Relaxed structures from a DFT study of an O vacancy near the interface of amorphous Al2O3 on amorphous InGaZn4O7

They can include metastable forms and reference structures, such as a clean host or a free molecule. Learned potentials proposed many of the starting structures, and made any amorphous part.

A reaction's end (Al52Ga11HIn11O154Zn44, charge +1), relaxed in HSE06:
273
Lattice="11 0 0 0 11 0 0 0 25.5228" pbc="T T T"
Al 3.597 1.317 0.031
Zn 0.568 1.31 0.15
Zn 3.607 4.314 0.091
Zn 2.424 6.833 0.126
O 5.567 3.821 0.19
O 8.629 7.83 0.245
Al 10.686 4.588 0.309
Zn 5.058 8.698 0.314
Ga 6.585 0.484 0.432
In 7.493 6.022 0.519
Zn 10.632 7.93 0.477
O 7.011 9.733 0.53
O 3.181 8.785 0.707
H 8.218 3.925 1.264
O 3.035 5.61 1.406
O 5.97 7.327 1.425
Zn 8.711 1.738 1.562
O 3.973 1.822 1.685
O 10.563 1.42 1.865
O 6.837 1.199 2.095
O 8.006 3.53 2.126
O 10.882 4.495 2.089
O 0.847 7.627 2.14
In 7.724 8.519 2.101
In 5.72 3.091 2.27
Zn 4.492 6.503 2.394
Zn 1.378 5.744 2.51
Zn 2.438 8.863 2.557
Zn 10.861 10.784 2.876
O 9.544 9.296 2.974
O 1.776 10.626 3.009
Ga 3.079 0.941 3.073
Zn 0.343 2.804 3.152
O 4.898 4.821 3.278
In 8.962 4.931 3.536
O 3.819 7.893 3.628
Zn 10.662 7.804 3.68
O 6.987 9.557 3.681
O 2.205 2.451 3.781
O 4.436 0.027 3.88
Zn 6.341 0.614 3.917
O 5.727 2.522 4.33
O 1.954 5.501 4.413
Zn 5.298 8.916 4.473
O 10.212 3.439 4.647
In 3.389 3.906 4.647
Ga 8.667 9.988 4.633
O 10.303 0.128 4.8
Zn 5.794 5.682 4.806
O 9.958 6.341 4.882
O 0.962 8.393 5.01
Zn 2.64 7.331 5.106
O 7.634 5.034 5.244
O 7.718 0.399 5.397
Zn 0.97 10.314 5.441
O 6.348 7.345 5.562
In 0.375 4.854 5.701
Zn 4.284 0.46 5.761
O 8.953 8.611 5.801
Zn 9.444 1.546 5.944
Ga 8.124 6.864 5.913
O 4.668 4.616 6.055
In 6.502 3.215 6.175
O 5.12 9.737 6.217
O 2.446 0.246 6.261
O 1.828 3.624 6.649
In 10.722 7.945 6.726
O 3.277 7.744 6.873
O 5.41 1.461 7.025
Zn 6.657 10.802 6.95
Zn 1.56 1.702 7.056
O 8.225 2.466 7.152
Zn 5.37 8.139 7.267
O 0.564 6.146 7.402
O 0.741 9.536 7.49
Zn 2.812 9.59 7.5
O 10.734 1.494 7.588
O 8.784 6.92 7.724
Zn 4.705 5.111 7.95
O 6.277 4.046 8.166
Zn 2.356 6.782 8.239
Ga 1.981 3.863 8.518
O 5.618 6.741 8.548
O 6.776 9.608 8.459
Zn 4.263 1.213 8.589
Zn 9.724 2.87 8.557
Zn 0.052 10.886 8.687
Zn 7.019 2.385 8.813
O 2.58 2.152 8.894
Zn 7.311 5.624 8.868
Zn 10.254 5.713 8.977
O 3.864 10.33 8.954
O 3.139 5.137 9.104
In 8.354 8.518 9.194
O 0.411 4.026 9.42
O 8.794 4.471 9.354
O 9.524 10.147 9.707
O 2.324 7.787 9.825
O 5.712 1.417 9.938
O 8.583 2.05 10.085
Zn 5.706 10.241 10.1
O 10.445 7.153 10.25
O 1.189 10.992 10.278
O 7.547 7.081 10.428
Zn 5.537 7.275 10.409
In 2.857 9.626 10.714
Ga 8.572 0.383 10.837
In 2.169 1.711 10.989
Ga 8.438 3.683 11.124
Ga 1.087 7.283 11.054
Zn 3.48 5.11 11.245
O 4.763 8.837 11.245
Ga 5.422 2.478 11.401
O 6.618 3.903 11.352
Zn 0.424 4.406 11.397
Zn 10.8 9.999 11.428
O 7.197 10.363 11.357
O 3.72 3.19 11.497
Zn 8.992 6.953 11.75
O 3.503 0.329 11.823
O 9.617 4.945 11.846
O 1.715 5.79 12.033
O 4.953 6.144 11.952
O 1.208 8.822 12.047
O 9.787 0.437 12.194
O 0.74 2.664 12.159
O 9.422 8.654 12.651
Zn 6.477 5.301 12.783
O 8.468 2.65 12.892
Zn 4.738 7.851 12.987
Zn 7.761 9.583 13.031
O 5.645 1.635 13.133
Ga 10.198 1.99 13.138
Al 4.132 0.542 13.425
O 8.006 6.237 13.617
Zn 0.033 8.579 13.701
Zn 9.673 5.285 13.805
O 3.014 7.541 13.886
Al 2.016 6.081 14.037
Ga 7.122 2.427 14.117
Zn 4.316 3.264 14.082
O 6.348 8.326 14.104
Zn 1.579 2.692 14.155
O 2.732 4.441 14.229
O 0.232 6.668 14.236
O 3.203 1.671 14.291
O 6.188 4.07 14.341
O 4.233 9.989 14.337
O 0.211 1.25 14.424
O 10.538 3.731 14.394
O 7.219 10.637 14.608
O 1.246 9.631 14.85
Al 7.568 7.314 14.976
Al 2.863 8.927 14.95
Al 5.796 9.761 15.246
Al 0.372 0.005 15.563
O 7.802 1.889 15.767
O 9.035 7.829 15.845
Al 8.13 0.182 15.978
O 4.351 5.695 16.014
O 1.83 6.014 15.994
O 9.717 10.425 15.96
Al 10.761 3.779 16.11
Al 2.967 4.442 16.145
Al 5.894 4.773 16.058
Al 0.193 6.707 16.059
O 4.591 3.249 16.163
O 6.823 6.369 16.238
O 1.495 3.267 16.259
O 5.332 0.166 16.545
O 10.099 5.422 16.583
O 3.184 8.413 16.594
O 6.35 8.894 16.694
O 7.39 4.152 16.979
Al 9.728 8.965 16.963
O 0.902 0.543 17.067
Al 4.837 1.781 17.106
O 0.325 8.187 17.066
O 9.851 2.876 17.242
Al 3.503 6.498 17.4
Al 1.613 2.006 17.522
Al 7.962 2.537 17.521
Al 8.536 5.373 17.53
O 7.733 0.006 17.72
Al 6.416 7.456 17.793
Al 1.914 8.645 17.82
O 3.279 1.536 17.934
O 3.071 4.73 17.93
Al 6.076 10.24 17.956
O 6.161 2.334 18.208
O 5.008 6.578 18.446
O 7.769 6.593 18.573
O 2.4 7.189 18.618
O 9.475 9.423 18.665
O 2.194 10.026 18.833
O 1.09 2.939 18.922
O 8.789 1.896 19.08
Al 10.193 3.074 19.092
O 9.159 4.57 19.087
O 5.997 8.826 19.074
Al 8.935 0.136 19.221
Al 3.305 0.333 19.23
O 5.065 0.123 19.295
Al 2.495 4.174 19.466
Al 5.722 3.105 19.709
O 3.925 3.112 20.107
O 6.436 4.695 20.059
O 1.136 5.279 20.067
Al 8.171 5.608 20.142
Al 5.182 5.941 20.08
Al 9.984 8.487 20.056
O 0.711 8.4 20.157
O 10.656 0.246 20.261
Al 2.015 6.945 20.32
Al 1.159 10.138 20.405
O 9.323 6.974 20.469
Al 5.035 8.648 20.544
O 7.747 10.826 20.541
O 3.571 5.58 20.651
Al 6.089 0.349 20.802
O 2.428 0.415 20.774
O 10.53 3.03 20.94
O 3.308 8.328 20.952
O 5.888 2.063 21.13
O 5.849 7.172 21.197
Al 0.568 4.358 21.423
O 9.47 9.168 21.631
O 5.296 9.998 21.626
Al 10.744 1.426 21.656
Al 4.253 2.626 21.836
O 8.359 5.525 22.029
O 2.175 3.772 22.072
O 1.818 6.62 22.125
Al 9.008 7.279 22.184
Al 8.404 10.512 22.196
O 0.925 10.073 22.346
O 9.236 1.139 22.519
Al 3.275 5.333 22.508
Al 2.335 0.315 22.561
Al 2.953 8.074 22.704
O 3.943 1.146 22.759
O 4.703 4.061 22.834
O 1.062 1.614 22.931
O 6.836 0.321 23.004
O 10.777 4.81 22.971
Al 5.946 7.234 23.068
O 7.645 7.857 23.092
O 4.183 6.843 23.166
Al 8.953 4.558 23.336
O 10.413 7.491 23.258
Al 5.052 10.57 23.335
O 7.554 3.361 23.417
Al 10.603 9.302 23.352
O 3.244 9.837 23.446
Al 7.909 1.641 23.559
Al 0.781 6.363 23.625
Al 1.64 3.261 23.774
O 8.964 9.959 23.863
Al 6.036 4.178 24.005
O 5.753 8.886 24.045
O 2.298 5.109 24.115
O 6.45 5.867 24.205
O 1.893 7.883 24.161
Al 7.716 8.921 24.538
O 2.997 2.721 24.78
O 5.003 0.375 25.049
Al 2.102 9.555 24.966
O 0.373 3.15 25.088
O 9.035 4.731 25.146
O 0.286 9.552 25.061
O 8.014 1.432 25.282
O 0.352 6.156 25.409
O 2.175 0.29 25.474
